Relaxed surfaces of V2TeO7 (P212121)

Miller indices refer to the conventional cell with roughly a = 8.3 Å, b = 8.9 Å, c = 9.0 Å. A slab's termination, or an adsorbate's site, needn't be the most stable one. Unless it was free, the lattice is the bulk crystal's, which may come from another functional.

A (001) slab (56 O, 8 Te and 16 V atoms), relaxed in r2SCAN:
80
Lattice="8.3494 0 0 0 8.9205 0 0 0 31.5377" pbc="T T F"
O 3.369 8.386 7.23
O 0.677 1.884 7.872
O 7.278 7.51 8.115
Te 6.41 0.426 8.243
O 5.4 2.203 8.542
O 6.076 4.951 8.533
O 0.655 5.258 8.613
O 3.243 4.084 8.741
V 3.362 8.233 8.805
V 7.421 6.022 8.974
V 4.955 3.726 9.157
O 2.873 6.652 9.262
O 5.076 8.552 9.336
V 0.849 1.577 9.419
O 2.26 0.502 9.498
O 7.526 0.827 9.714
Te 2.006 4.93 9.917
O 1.16 3.101 10.187
O 7.41 6.299 10.54
O 5.029 3.742 10.752
O 0.82 0.81 11.744
O 3.463 7.39 12.313
O 5.314 1.599 12.434
Te 6.152 8.708 12.743
O 3.446 3.946 12.872
O 6.493 4.238 12.951
V 5.085 3.166 13.151
O 0.962 5.139 13.243
V 0.804 0.966 13.338
O 7.093 6.984 13.442
V 7.58 5.387 13.731
O 7.441 0.672 13.834
O 1.285 2.534 13.772
V 3.323 7.649 13.88
O 1.884 8.683 14.032
O 4.947 8.441 14.184
Te 2.267 4.269 14.328
O 3.115 6.083 14.599
O 4.989 2.923 14.72
O 7.546 5.098 15.305
O 3.371 8.283 16.232
O 0.814 1.537 16.817
O 7.29 7.297 16.939
Te 6.442 0.191 17.21
O 0.773 4.94 17.353
O 6.059 4.697 17.506
O 3.266 3.788 17.703
V 7.498 5.732 17.658
O 5.46 1.927 17.766
V 3.405 7.994 17.807
O 2.919 6.396 18.096
V 4.979 3.494 18.2
O 5.137 8.242 18.295
V 0.91 1.295 18.386
O 2.318 0.222 18.587
O 7.621 0.514 18.666
Te 1.978 4.673 18.794
O 1.14 2.861 19.104
O 7.638 5.99 19.225
O 4.994 3.65 19.793
O 0.854 0.718 20.786
O 3.235 7.082 20.998
O 5.335 1.359 21.35
Te 6.18 8.45 21.621
O 3.351 3.633 21.823
O 6.434 3.959 22.039
V 5.023 2.883 22.118
O 0.902 4.829 22.202
O 7.047 6.729 22.276
V 0.78 0.734 22.381
V 3.246 7.358 22.563
V 7.537 5.148 22.733
O 7.418 0.376 22.797
O 4.829 8.123 22.925
O 1.225 2.257 22.996
O 1.902 8.43 23.005
Te 2.235 4.034 23.294
O 3.104 5.871 23.423
O 4.852 2.576 23.666
O 7.544 4.995 24.308
